Relaxed structures from a DFT study of these cases:
- tetrakis(dimethylamido)hafnium adsorbed on a full inhibitor layer of (dimethylamino)trimethylsilane (bound by SiMe3(NMe2) → SiC5H14N* + ½ H2; 1.9 per nm²), less one molecule per cell, on bare Ru(0001)
- the reaction [C5H14NSi]* + Hf(NMe2)4 → NMe2* + [C5H14NSi]Hf(NMe2)3* (Hf(NMe2)4 = tetrakis(dimethylamido)hafnium) at a full inhibitor layer of (dimethylamino)trimethylsilane (bound by SiMe3(NMe2) → SiC5H14N* + ½ H2; 1.9 per nm²) on bare Ru(0001)
- the reaction Hf(NMe2)4 → C8H23HfN4* + H* (by C-H scission; Hf(NMe2)4 = tetrakis(dimethylamido)hafnium) at a full inhibitor layer of (dimethylamino)trimethylsilane (bound by SiMe3(NMe2) → SiC5H14N* + ½ H2; 1.9 per nm²), less one molecule per cell, on bare Ru(0001)
- tetrakis(dimethylamido)hafnium adsorbed on a full inhibitor layer of (dimethylamino)trimethylsilane (bound by SiMe3(NMe2) → SiC5H14N* + ½ H2; 1.9 per nm²) on bare Ru(0001)
- the reaction Hf(NMe2)4 → C8H23HfN4* + H* (by C-H scission; Hf(NMe2)4 = tetrakis(dimethylamido)hafnium) at a full inhibitor layer of (dimethylamino)trimethylsilane (bound by SiMe3(NMe2) → SiC5H14N* + ½ H2; 1.9 per nm²) on bare Ru(0001)

They can include metastable forms and reference structures, such as a clean host or a free molecule. Learned potentials proposed many of the starting structures, and made any amorphous part.

A slab (C23H66HfN7Ru100Si3), relaxed in r2SCAN+rVV10 with the first 50 atoms held:
200
Lattice="13.485 0 0 -6.7425 11.6784 0 0 0 30" pbc="T T F"
Ru 0 1.557 6
Ru 2.697 1.557 6
Ru 5.394 1.557 6
Ru 8.091 1.557 6
Ru 10.788 1.557 6
Ru -1.349 3.893 6
Ru 1.348 3.893 6
Ru 4.045 3.893 6
Ru 6.742 3.893 6
Ru 9.439 3.893 6
Ru -2.697 6.229 6
Ru 0 6.229 6
Ru 2.697 6.229 6
Ru 5.394 6.229 6
Ru 8.091 6.229 6
Ru -4.046 8.564 6
Ru -1.349 8.564 6
Ru 1.348 8.564 6
Ru 4.045 8.564 6
Ru 6.742 8.564 6
Ru -5.394 10.9 6
Ru -2.697 10.9 6
Ru 0 10.9 6
Ru 2.697 10.9 6
Ru 5.394 10.9 6
Ru 1.348 0.779 8.126
Ru 4.045 0.779 8.126
Ru 6.742 0.779 8.126
Ru 9.439 0.779 8.126
Ru 12.136 0.779 8.126
Ru 0 3.114 8.126
Ru 2.697 3.114 8.126
Ru 5.394 3.114 8.126
Ru 8.091 3.114 8.126
Ru 10.788 3.114 8.126
Ru -1.349 5.45 8.126
Ru 1.348 5.45 8.126
Ru 4.045 5.45 8.126
Ru 6.742 5.45 8.126
Ru 9.439 5.45 8.126
Ru -2.697 7.786 8.126
Ru 0 7.786 8.126
Ru 2.697 7.786 8.126
Ru 5.394 7.786 8.126
Ru 8.091 7.786 8.126
Ru -4.046 10.121 8.126
Ru -1.349 10.121 8.126
Ru 1.348 10.121 8.126
Ru 4.045 10.121 8.126
Ru 6.742 10.121 8.126
Ru 2.698 1.56 10.238
Ru 10.785 1.557 10.248
Ru -1.344 3.896 10.245
Ru 4.046 3.894 10.247
Ru 9.436 3.899 10.246
Ru -2.701 6.23 10.246
Ru -0.001 6.233 10.242
Ru -4.049 8.559 10.248
Ru -1.343 8.573 10.249
Ru 1.337 8.572 10.245
Ru 4.047 8.563 10.239
Ru 6.751 8.551 10.232
Ru -2.682 10.891 10.227
Ru 2.7 10.895 10.239
Ru 5.393 10.891 10.247
Ru 0.009 1.578 10.261
Ru 5.393 1.559 10.259
Ru 8.089 1.554 10.257
Ru 1.339 3.886 10.262
Ru 6.735 3.894 10.255
Ru 2.695 6.214 10.256
Ru 5.394 6.217 10.258
Ru 8.087 6.221 10.258
Ru -5.383 10.911 10.26
Ru 0.001 10.882 10.267
Ru 1.271 0.795 12.344
Ru 4.051 0.781 12.321
Ru 6.761 0.804 12.288
Ru 9.425 0.827 12.283
Ru 12.15 0.776 12.295
Ru 2.719 3.121 12.296
Ru 5.372 3.083 12.292
Ru 8.096 3.088 12.293
Ru 10.747 3.127 12.28
Ru 4.012 5.421 12.292
Ru -1.362 5.505 12.278
Ru 1.354 5.459 12.287
Ru 9.468 5.453 12.288
Ru 2.685 7.734 12.266
Ru -2.699 7.752 12.287
Ru -0.027 7.787 12.298
Ru 5.407 7.779 12.304
Ru -4.023 10.12 12.316
Ru 3.983 10.098 12.32
Ru 6.753 10.086 12.273
Ru -0.038 3.183 12.406
Ru 6.744 5.393 12.391
Ru 8.064 7.776 12.351
Ru -1.372 10.126 12.389
Ru 1.42 10.122 12.39
C -2.635 10.871 14.036
C 6.836 8.176 14.103
N 2.874 9.996 14.132
H 3.942 0.324 14.202
C 0.108 0.511 14.159
H 12.44 0.58 14.184
H 5.701 7.951 14.187
H -3.717 10.446 14.167
H 2.612 7.856 14.334
H 9.849 0.372 14.621
H 6.678 0.714 14.56
H 6.911 9.182 14.552
H -6.46 11.212 14.636
H -2.197 4.277 14.698
H 11.242 2.511 14.803
N -0.297 3.364 14.766
H 4.891 4.247 14.798
N 6.704 5.322 14.776
H 9.796 6.225 14.849
H 2.795 2.742 14.893
H 7.021 3.249 14.909
H 8.503 4.207 14.933
H -0.192 5.463 14.931
H 4.693 5.995 14.924
C 2.87 8.768 14.911
H 1.376 4.651 14.973
H -1.605 8.021 15.101
H 0.692 10.889 15.113
C 3.258 11.055 15.062
C -1.718 3.405 15.159
C 5.315 5.153 15.246
Si 0.491 1.866 15.35
C 7.472 4.174 15.288
C 0.338 4.581 15.308
Si 7.414 6.892 15.31
H 4.321 10.961 15.334
H 3.845 8.584 15.392
H -0.076 8.779 15.401
C 7.017 0.157 15.456
H 4.956 1.706 15.586
C 2.278 2.211 15.7
C 9.232 6.68 15.669
H 2.102 8.821 15.7
Si -2.007 10.338 15.699
H 2.757 1.236 15.788
H -3.813 7.666 15.832
C -1.1 8.72 15.779
H 7.791 0.777 15.919
H 2.679 10.991 15.998
H -1.827 3.479 16.252
H 5.274 5.067 16.343
H 7.461 4.156 16.394
H 0.301 4.59 16.411
N -0.871 11.632 16.383
H -4.267 9.755 16.455
C 5.256 1.299 16.558
H 2.413 2.753 16.642
H 9.376 6.092 16.584
H -1.109 8.302 16.789
C -3.426 10.26 16.938
H 12.193 1.11 16.957
C -0.247 1.42 17.036
H 9.761 1.547 16.998
H 5.991 1.992 16.984
C 6.676 7.312 17.004
H 5.604 7.519 16.958
H 4.397 1.253 17.221
H -3.796 11.239 17.252
H 7.168 8.213 17.385
H 0.311 0.574 17.451
H 8.253 2.138 17.708
H 6.838 6.52 17.742
H 1.776 9.027 17.742
H -0.19 2.239 17.761
H -3.172 9.677 17.829
C 9.169 1.576 17.925
H 0.679 7.656 17.886
H 4.002 11.037 17.998
Hf 0.221 11.284 18.332
N 8.868 0.246 18.429
C 1.114 8.498 18.439
H 9.734 2.16 18.664
C 3.327 11.224 18.843
N 0.091 9.388 18.966
H 1.743 8.092 19.244
H 3.075 10.265 19.298
H -2.493 11.301 19.298
H -1.337 7.892 19.366
H 10.626 0.134 19.584
H 3.958 1.334 19.614
N 5.993 0.752 19.658
C 4.589 0.478 19.892
C -0.803 8.707 19.874
H 5.909 2.822 20.064
H 7.515 2.076 20.224
H -1.543 9.398 20.282
C 6.448 1.918 20.385
H -0.255 8.266 20.718
H 4.391 0.246 20.947
H 6.282 1.804 21.465

A slab (C15H42N3Ru100Si3), relaxed in r2SCAN+rVV10 with the first 50 atoms held:
163
Lattice="13.485 0 0 -6.7425 11.6784 0 0 0 25" pbc="T T F"
Ru 0 1.557 6
Ru 2.697 1.557 6
Ru 5.394 1.557 6
Ru 8.091 1.557 6
Ru 10.788 1.557 6
Ru -1.349 3.893 6
Ru 1.348 3.893 6
Ru 4.045 3.893 6
Ru 6.742 3.893 6
Ru 9.439 3.893 6
Ru -2.697 6.229 6
Ru 0 6.229 6
Ru 2.697 6.229 6
Ru 5.394 6.229 6
Ru 8.091 6.229 6
Ru -4.046 8.564 6
Ru -1.349 8.564 6
Ru 1.348 8.564 6
Ru 4.045 8.564 6
Ru 6.742 8.564 6
Ru -5.394 10.9 6
Ru -2.697 10.9 6
Ru 0 10.9 6
Ru 2.697 10.9 6
Ru 5.394 10.9 6
Ru 1.348 0.779 8.126
Ru 4.045 0.779 8.126
Ru 6.742 0.779 8.126
Ru 9.439 0.779 8.126
Ru 12.136 0.779 8.126
Ru 0 3.114 8.126
Ru 2.697 3.114 8.126
Ru 5.394 3.114 8.126
Ru 8.091 3.114 8.126
Ru 10.788 3.114 8.126
Ru -1.349 5.45 8.126
Ru 1.348 5.45 8.126
Ru 4.045 5.45 8.126
Ru 6.742 5.45 8.126
Ru 9.439 5.45 8.126
Ru -2.697 7.786 8.126
Ru 0 7.786 8.126
Ru 2.697 7.786 8.126
Ru 5.394 7.786 8.126
Ru 8.091 7.786 8.126
Ru -4.046 10.121 8.126
Ru -1.349 10.121 8.126
Ru 1.348 10.121 8.126
Ru 4.045 10.121 8.126
Ru 6.742 10.121 8.126
Ru 2.703 1.559 10.237
Ru -1.344 3.891 10.247
Ru -2.697 6.228 10.245
Ru 0.001 6.228 10.242
Ru 6.747 8.549 10.233
Ru -4.05 8.558 10.248
Ru -1.345 8.57 10.244
Ru 1.347 8.563 10.249
Ru -2.683 10.893 10.223
Ru -0.002 10.893 10.245
Ru 2.699 10.901 10.246
Ru 0.01 1.575 10.26
Ru 5.396 1.556 10.267
Ru 8.096 1.559 10.258
Ru 10.785 1.554 10.258
Ru 1.341 3.885 10.264
Ru 4.044 3.896 10.251
Ru 6.736 3.892 10.255
Ru 9.434 3.892 10.255
Ru 2.695 6.228 10.257
Ru 5.395 6.222 10.261
Ru 8.086 6.222 10.255
Ru 4.035 8.562 10.251
Ru -5.385 10.911 10.26
Ru 5.388 10.894 10.25
Ru 1.279 0.789 12.334
Ru 4.051 0.765 12.326
Ru 6.775 0.79 12.311
Ru 9.448 0.769 12.298
Ru 12.148 0.755 12.32
Ru 2.718 3.116 12.296
Ru 5.363 3.092 12.288
Ru 8.1 3.091 12.295
Ru 10.75 3.119 12.288
Ru 4.009 5.443 12.294
Ru -1.368 5.493 12.275
Ru 1.364 5.472 12.293
Ru 9.47 5.454 12.285
Ru -2.698 7.752 12.282
Ru -0.004 7.791 12.298
Ru 2.682 7.79 12.303
Ru 5.386 7.795 12.318
Ru 8.058 7.777 12.344
Ru -4.021 10.118 12.315
Ru 1.358 10.1 12.293
Ru 3.994 10.129 12.296
Ru 6.755 10.087 12.274
Ru -0.033 3.181 12.405
Ru 6.752 5.394 12.39
Ru -1.36 10.12 12.367
C -2.58 10.808 14.005
C 6.828 8.179 14.093
H 3.996 0.254 14.208
C 0.187 0.511 14.176
H 12.526 0.56 14.248
H 5.693 7.967 14.205
H -3.631 10.344 14.191
H 7.16 0.744 14.477
H 6.919 9.18 14.551
H 2.862 2.92 14.723
N -0.253 3.343 14.714
H -2.214 4.124 14.666
N 6.733 5.311 14.716
H -6.344 11.22 14.651
H 11.344 2.358 14.834
H 7.092 3.237 14.85
H 4.943 4.195 14.769
H 9.8 6.188 14.8
H 8.556 4.232 14.881
H 1.328 4.755 14.88
H -0.301 5.448 14.894
H 4.707 5.946 14.881
H 0.977 10.829 15.046
C -1.67 3.296 15.14
C 7.524 4.171 15.228
C 0.307 4.606 15.242
C 5.348 5.118 15.199
H -1.522 7.95 15.239
H 0.042 8.733 15.172
Si 0.636 1.898 15.325
Si 7.426 6.885 15.29
C 7.312 0.102 15.392
C 2.421 2.365 15.563
C 9.256 6.707 15.596
H 3.018 1.461 15.679
H -3.792 7.707 15.653
C -0.906 8.718 15.716
Si -1.763 10.371 15.676
H 5.364 1.914 15.903
H 8.082 0.623 15.976
N -0.639 11.611 16.147
H -1.758 3.403 16.229
H 7.508 4.139 16.329
H 0.307 4.609 16.342
H 5.318 5.038 16.294
H 2.539 2.965 16.471
H 9.441 6.202 16.549
C 5.639 1.195 16.691
H -0.717 8.424 16.753
H -3.799 9.516 16.796
H 5.622 7.488 16.938
H -3.76 11.268 16.912
H 12.462 1.105 17.039
C 0.003 1.479 17.048
C 6.692 7.273 16.979
C -3.138 10.371 16.957
H 4.774 1.047 17.337
H 6.435 1.653 17.291
H 7.191 8.163 17.375
H 0.633 0.688 17.467
H 0.055 2.327 17.736
H 6.853 6.468 17.701
H -2.731 10.288 17.968

A slab (C18H52HfN6Ru100Si2), relaxed in r2SCAN+rVV10 with the first 50 atoms held:
179
Lattice="13.485 0 0 -6.7425 11.6784 0 0 0 27.5" pbc="T T F"
Ru 0 1.557 6
Ru 2.697 1.557 6
Ru 5.394 1.557 6
Ru 8.091 1.557 6
Ru 10.788 1.557 6
Ru -1.349 3.893 6
Ru 1.348 3.893 6
Ru 4.045 3.893 6
Ru 6.742 3.893 6
Ru 9.439 3.893 6
Ru -2.697 6.229 6
Ru 0 6.229 6
Ru 2.697 6.229 6
Ru 5.394 6.229 6
Ru 8.091 6.229 6
Ru -4.046 8.564 6
Ru -1.349 8.564 6
Ru 1.348 8.564 6
Ru 4.045 8.564 6
Ru 6.742 8.564 6
Ru -5.394 10.9 6
Ru -2.697 10.9 6
Ru 0 10.9 6
Ru 2.697 10.9 6
Ru 5.394 10.9 6
Ru 1.348 0.779 8.126
Ru 4.045 0.779 8.126
Ru 6.742 0.779 8.126
Ru 9.439 0.779 8.126
Ru 12.136 0.779 8.126
Ru 0 3.114 8.126
Ru 2.697 3.114 8.126
Ru 5.394 3.114 8.126
Ru 8.091 3.114 8.126
Ru 10.788 3.114 8.126
Ru -1.349 5.45 8.126
Ru 1.348 5.45 8.126
Ru 4.045 5.45 8.126
Ru 6.742 5.45 8.126
Ru 9.439 5.45 8.126
Ru -2.697 7.786 8.126
Ru 0 7.786 8.126
Ru 2.697 7.786 8.126
Ru 5.394 7.786 8.126
Ru 8.091 7.786 8.126
Ru -4.046 10.121 8.126
Ru -1.349 10.121 8.126
Ru 1.348 10.121 8.126
Ru 4.045 10.121 8.126
Ru 6.742 10.121 8.126
Ru 8.093 1.56 10.248
Ru 10.79 1.553 10.239
Ru -1.338 3.895 10.248
Ru 4.045 3.901 10.25
Ru 6.741 3.898 10.236
Ru 9.436 3.897 10.247
Ru -2.701 6.225 10.248
Ru 0.001 6.231 10.237
Ru 2.697 6.228 10.245
Ru -4.055 8.558 10.242
Ru -1.342 8.563 10.245
Ru 4.052 8.559 10.241
Ru 0.004 10.893 10.245
Ru 5.395 10.899 10.245
Ru 0.008 1.571 10.259
Ru 2.694 1.558 10.259
Ru 5.394 1.556 10.258
Ru 1.34 3.886 10.255
Ru 5.408 6.235 10.269
Ru 8.076 6.235 10.268
Ru 6.739 8.546 10.28
Ru 1.344 8.571 10.262
Ru -5.398 10.909 10.256
Ru -2.682 10.886 10.256
Ru 2.694 10.897 10.257
Ru 4.051 0.772 12.297
Ru 6.771 0.789 12.279
Ru 9.458 0.781 12.289
Ru 12.111 0.755 12.272
Ru 2.716 3.141 12.297
Ru 5.373 3.089 12.286
Ru 8.116 3.08 12.276
Ru 10.759 3.123 12.277
Ru 4.006 5.438 12.275
Ru 9.473 5.43 12.272
Ru -1.359 5.471 12.277
Ru 1.365 5.474 12.28
Ru -2.669 7.773 12.279
Ru 0.009 7.774 12.298
Ru 2.662 7.78 12.286
Ru -4.051 10.132 12.265
Ru 1.357 10.141 12.319
Ru 6.735 10.135 12.276
Ru 4.021 10.154 12.289
Ru 1.333 0.783 12.366
Ru -0.035 3.143 12.396
Ru 6.758 5.352 12.448
Ru 5.327 7.818 12.446
Ru -1.343 10.15 12.365
Ru 8.143 7.796 12.458
H -2.75 8.005 14.428
C -1.748 10.684 14.408
C 1.236 0.698 14.515
H 5.613 3.048 14.488
H 11.047 3.208 14.533
H -4.658 10.03 14.49
H 4.89 0.098 14.585
H 2.748 3.814 14.634
N 6.768 4.838 14.617
H 2.831 7.85 14.601
N 4.948 8.037 14.625
N -0.32 3.245 14.702
H 8.183 3.249 14.673
H -1.116 5.203 14.724
H -3.42 6.378 14.702
N 8.62 7.922 14.675
H 3.966 9.912 14.681
H 5.728 10.005 14.712
H -2.713 10.262 14.712
H 6.863 1.023 14.763
H 11.798 1.619 14.823
H 4.697 4.533 14.826
Hf 6.771 6.937 14.838
H 0.44 7.967 14.797
H -6.283 11.661 14.811
H 2.192 0.294 14.88
H 0.642 5.127 14.907
H 3.7 6.33 14.864
C 5.638 4.028 15.029
H 8.86 4.847 14.956
C -3.537 7.427 14.975
C 11.856 2.681 15.077
C 3.72 7.398 15.094
C 4.881 9.424 15.075
H 8.572 1.127 15.167
C 7.984 4.226 15.152
C -0.292 4.636 15.187
C -5.015 9.272 15.202
H 7.421 9.512 15.392
C 7.611 0.719 15.508
Si 0.992 2.246 15.453
C 2.525 3.29 15.576
N 0.951 10.957 15.606
H -1.013 7.625 15.741
C -0.123 8.253 15.696
Si -0.558 10.075 15.706
H 3.375 2.639 15.8
H -3.295 7.552 16.042
H 5.695 3.777 16.099
H -4.47 9.403 16.144
H 11.66 2.812 16.151
H 7.888 4.067 16.236
H 3.589 7.544 16.176
H 4.839 9.479 16.175
H -0.421 4.681 16.28
H 2.931 11.093 16.26
H 2.452 4.045 16.365
H 7.352 1.204 16.467
H 2.176 9.52 16.538
C 1.999 10.595 16.545
H 0.49 8.003 16.57
H 4.971 5.879 16.917
N 6.829 6.895 16.925
C 0.467 1.866 17.223
H -0.364 1.159 17.271
H 8.669 7.783 17.427
C -1.367 10.406 17.382
H -2.282 9.815 17.49
H -1.648 11.457 17.491
C 5.722 6.259 17.614
H 1.766 10.903 17.579
H 1.316 1.401 17.734
H 0.192 2.754 17.798
C 7.801 7.327 17.901
H 6.058 5.404 18.225
H -0.712 10.143 18.218
H 5.208 6.956 18.296
H 8.163 6.485 18.514
H 7.379 8.067 18.601

A slab (C18H52HfN6Ru100Si2), relaxed in r2SCAN+rVV10 with the first 50 atoms held:
179
Lattice="13.485 0 0 -6.7425 11.6784 0 0 0 27.5" pbc="T T F"
Ru 0 1.557 6
Ru 2.697 1.557 6
Ru 5.394 1.557 6
Ru 8.091 1.557 6
Ru 10.788 1.557 6
Ru -1.349 3.893 6
Ru 1.348 3.893 6
Ru 4.045 3.893 6
Ru 6.742 3.893 6
Ru 9.439 3.893 6
Ru -2.697 6.229 6
Ru 0 6.229 6
Ru 2.697 6.229 6
Ru 5.394 6.229 6
Ru 8.091 6.229 6
Ru -4.046 8.564 6
Ru -1.349 8.564 6
Ru 1.348 8.564 6
Ru 4.045 8.564 6
Ru 6.742 8.564 6
Ru -5.394 10.9 6
Ru -2.697 10.9 6
Ru 0 10.9 6
Ru 2.697 10.9 6
Ru 5.394 10.9 6
Ru 1.348 0.779 8.126
Ru 4.045 0.779 8.126
Ru 6.742 0.779 8.126
Ru 9.439 0.779 8.126
Ru 12.136 0.779 8.126
Ru 0 3.114 8.126
Ru 2.697 3.114 8.126
Ru 5.394 3.114 8.126
Ru 8.091 3.114 8.126
Ru 10.788 3.114 8.126
Ru -1.349 5.45 8.126
Ru 1.348 5.45 8.126
Ru 4.045 5.45 8.126
Ru 6.742 5.45 8.126
Ru 9.439 5.45 8.126
Ru -2.697 7.786 8.126
Ru 0 7.786 8.126
Ru 2.697 7.786 8.126
Ru 5.394 7.786 8.126
Ru 8.091 7.786 8.126
Ru -4.046 10.121 8.126
Ru -1.349 10.121 8.126
Ru 1.348 10.121 8.126
Ru 4.045 10.121 8.126
Ru 6.742 10.121 8.126
Ru 2.695 1.573 10.217
Ru 10.79 1.559 10.236
Ru -1.346 3.889 10.249
Ru 4.04 3.9 10.244
Ru 6.744 3.904 10.237
Ru 0.002 6.224 10.239
Ru 2.7 6.228 10.249
Ru -4.051 8.56 10.232
Ru 4.052 8.561 10.241
Ru -5.404 10.89 10.245
Ru 0.017 10.891 10.215
Ru 5.393 10.897 10.246
Ru -0.003 1.568 10.256
Ru 5.397 1.559 10.269
Ru 8.088 1.555 10.26
Ru 1.341 3.891 10.26
Ru 9.436 3.895 10.25
Ru -2.701 6.227 10.253
Ru 5.408 6.237 10.273
Ru 8.077 6.241 10.272
Ru 6.743 8.548 10.274
Ru -1.347 8.564 10.258
Ru 1.351 8.573 10.258
Ru -2.699 10.904 10.261
Ru 2.687 10.89 10.251
Ru 12.12 0.747 12.278
Ru 1.357 0.766 12.298
Ru 4.017 0.807 12.298
Ru 6.756 0.77 12.329
Ru 9.474 0.801 12.29
Ru 5.4 3.104 12.279
Ru 8.114 3.086 12.282
Ru 10.749 3.12 12.28
Ru 4 5.428 12.277
Ru 9.476 5.424 12.274
Ru -1.358 5.463 12.285
Ru 1.368 5.474 12.29
Ru 0.005 7.734 12.294
Ru -2.656 7.774 12.284
Ru 2.667 7.789 12.291
Ru -4.034 10.126 12.273
Ru -1.341 10.123 12.311
Ru 4.01 10.148 12.28
Ru 6.735 10.157 12.273
Ru -0.042 3.132 12.385
Ru 2.683 3.109 12.356
Ru 6.761 5.377 12.443
Ru 5.341 7.835 12.433
Ru 1.343 10.119 12.398
Ru 8.164 7.823 12.475
C 0.066 10.812 13.977
H 1.714 0.883 14.145
C 2.445 1.795 14.064
H -1.063 10.462 14.104
H 6.715 0.277 14.189
H 3.374 1.363 14.502
H 5.623 3.117 14.503
H -2.706 7.912 14.487
H -3.897 10.011 14.502
N 6.767 4.905 14.624
H 2.918 8.012 14.587
N 5.029 8.13 14.612
H 11.44 2.092 14.708
N -0.162 3.046 14.724
H 8.028 3.195 14.745
H 4.676 4.611 14.723
N 8.667 8.097 14.663
H 5.93 10.048 14.708
H 12.818 0.978 14.769
H -3.561 6.394 14.833
Hf 6.828 7.031 14.825
H 4.161 10.059 14.774
H 9.015 0.6 14.915
H -1.784 4.376 14.867
H 8.865 4.736 14.908
H -0.201 5.162 14.948
H 3.754 6.473 14.891
H -5.641 10.045 14.862
C 5.606 4.118 15.005
C -3.563 7.462 15.045
C -1.048 1.938 15.139
H 2.166 5.191 15.067
C 3.787 7.542 15.095
C -4.721 9.499 15.059
C 5.063 9.51 15.098
C 7.941 4.217 15.165
H 0.909 7.795 15.237
Si 1.529 2.805 15.339
C -0.766 4.284 15.265
H -0.791 8.103 15.538
Si 0.451 10.204 15.722
C 9.271 0.316 15.944
C 2.182 4.461 15.88
C 0.219 8.358 15.869
H 10.364 0.338 16.023
H 5.603 3.905 16.085
H -3.34 7.623 16.111
H -4.462 9.597 16.123
H 12.343 1.889 16.232
H 3.208 4.357 16.237
H 3.652 7.72 16.171
H 5.088 9.525 16.199
N 2.041 10.664 16.246
H 7.862 4.13 16.259
H -0.819 4.253 16.364
H -1.862 10.745 16.505
H 8.875 1.089 16.627
H 1.091 0.753 16.732
H 1.585 4.845 16.711
H 5.967 0.429 16.783
C -0.85 11.015 16.824
C 1.451 1.769 16.91
H 5.06 5.977 16.883
N 6.883 7.052 16.913
H 0.321 8.017 16.904
H 2.464 1.689 17.316
H 8.638 8.083 17.434
C 5.782 6.396 17.589
C 2.446 10.241 17.574
H 0.826 2.219 17.687
H 3.538 10.281 17.665
H 2.136 9.212 17.766
C 7.784 7.595 17.9
H -0.741 10.714 17.87
H 6.128 5.567 18.23
H 5.226 7.092 18.239
H 2.031 10.878 18.373
H 7.286 8.338 18.544
H 8.175 6.811 18.569

A slab (C10H28N2Ru100Si2), relaxed in r2SCAN+rVV10 with the first 50 atoms held:
142
Lattice="13.485 0 0 -6.7425 11.6784 0 0 0 25" pbc="T T F"
Ru 0 1.557 6
Ru 2.697 1.557 6
Ru 5.394 1.557 6
Ru 8.091 1.557 6
Ru 10.788 1.557 6
Ru -1.349 3.893 6
Ru 1.348 3.893 6
Ru 4.045 3.893 6
Ru 6.742 3.893 6
Ru 9.439 3.893 6
Ru -2.697 6.229 6
Ru 0 6.229 6
Ru 2.697 6.229 6
Ru 5.394 6.229 6
Ru 8.091 6.229 6
Ru -4.046 8.564 6
Ru -1.349 8.564 6
Ru 1.348 8.564 6
Ru 4.045 8.564 6
Ru 6.742 8.564 6
Ru -5.394 10.9 6
Ru -2.697 10.9 6
Ru 0 10.9 6
Ru 2.697 10.9 6
Ru 5.394 10.9 6
Ru 1.348 0.779 8.126
Ru 4.045 0.779 8.126
Ru 6.742 0.779 8.126
Ru 9.439 0.779 8.126
Ru 12.136 0.779 8.126
Ru 0 3.114 8.126
Ru 2.697 3.114 8.126
Ru 5.394 3.114 8.126
Ru 8.091 3.114 8.126
Ru 10.788 3.114 8.126
Ru -1.349 5.45 8.126
Ru 1.348 5.45 8.126
Ru 4.045 5.45 8.126
Ru 6.742 5.45 8.126
Ru 9.439 5.45 8.126
Ru -2.697 7.786 8.126
Ru 0 7.786 8.126
Ru 2.697 7.786 8.126
Ru 5.394 7.786 8.126
Ru 8.091 7.786 8.126
Ru -4.046 10.121 8.126
Ru -1.349 10.121 8.126
Ru 1.348 10.121 8.126
Ru 4.045 10.121 8.126
Ru 6.742 10.121 8.126
Ru 2.692 1.567 10.215
Ru 1.345 3.894 10.249
Ru 4.047 3.901 10.245
Ru 6.748 3.897 10.244
Ru -0.005 6.221 10.243
Ru 8.094 6.228 10.248
Ru -4.043 8.563 10.248
Ru -1.343 8.575 10.242
Ru 4.041 8.568 10.243
Ru -5.402 10.896 10.247
Ru -0.008 10.889 10.2
Ru -0.007 1.567 10.273
Ru 5.397 1.563 10.263
Ru 8.093 1.552 10.258
Ru 10.79 1.557 10.254
Ru -1.347 3.893 10.258
Ru 9.441 3.894 10.262
Ru -2.698 6.228 10.258
Ru 2.699 6.232 10.25
Ru 5.401 6.227 10.258
Ru 1.352 8.584 10.258
Ru 6.743 8.567 10.251
Ru -2.691 10.904 10.254
Ru 2.687 10.89 10.268
Ru 5.385 10.896 10.262
Ru 1.353 0.762 12.314
Ru 4.01 0.814 12.313
Ru 6.73 0.798 12.323
Ru 9.475 0.828 12.305
Ru 12.124 0.779 12.293
Ru 2.704 3.104 12.326
Ru 5.429 3.149 12.294
Ru 8.101 3.112 12.304
Ru 10.764 3.111 12.304
Ru 4.049 5.436 12.289
Ru 6.749 5.44 12.306
Ru -1.373 5.484 12.296
Ru 1.371 5.493 12.277
Ru 9.438 5.45 12.302
Ru -0.001 7.744 12.292
Ru -2.681 7.806 12.304
Ru 2.67 7.761 12.289
Ru 5.422 7.762 12.289
Ru 8.105 7.789 12.302
Ru -4.034 10.083 12.297
Ru 6.782 10.122 12.285
Ru -0.003 3.161 12.395
Ru -1.41 10.096 12.361
Ru 4.092 10.088 12.409
Ru 1.374 10.104 12.49
C -0.108 10.851 13.732
H 6.736 0.35 14.046
C 2.554 1.726 13.999
H 1.738 0.916 14.18
H 3.471 1.244 14.425
H 4.047 7.678 14.641
N 4.191 9.797 14.612
N 0.177 3.347 14.719
H 5.711 8.323 14.684
Si 2.363 10.053 14.655
H -0.378 10.499 14.734
H 2.773 5.293 14.808
H 0.425 5.463 14.791
H 11.714 2.557 14.907
H -1.255 4.897 14.861
H 11.419 0.12 14.982
H -0.463 1.37 15.037
C 4.676 8.478 15.037
H 6.064 10.692 14.953
H 9.204 0.857 15.211
Si 1.892 2.974 15.234
C -0.229 4.687 15.195
C -0.768 2.378 15.309
H 1.913 7.667 15.347
C 5.018 10.808 15.269
H 3.939 4.248 15.603
C 2.879 4.52 15.574
C 2.183 11.608 15.722
H 0.616 8.745 15.82
C 1.705 8.659 15.753
H 7.883 0.038 16.029
H 4.684 8.4 16.133
H -0.211 4.737 16.294
H -0.803 2.467 16.402
H 4.968 10.708 16.363
H 2.606 4.939 16.548
H 2.78 11.522 16.634
H 1.333 1.116 16.844
H 2.114 8.717 16.768
C 1.809 2.097 16.895
H 2.834 1.947 17.246
H 1.293 2.689 17.656
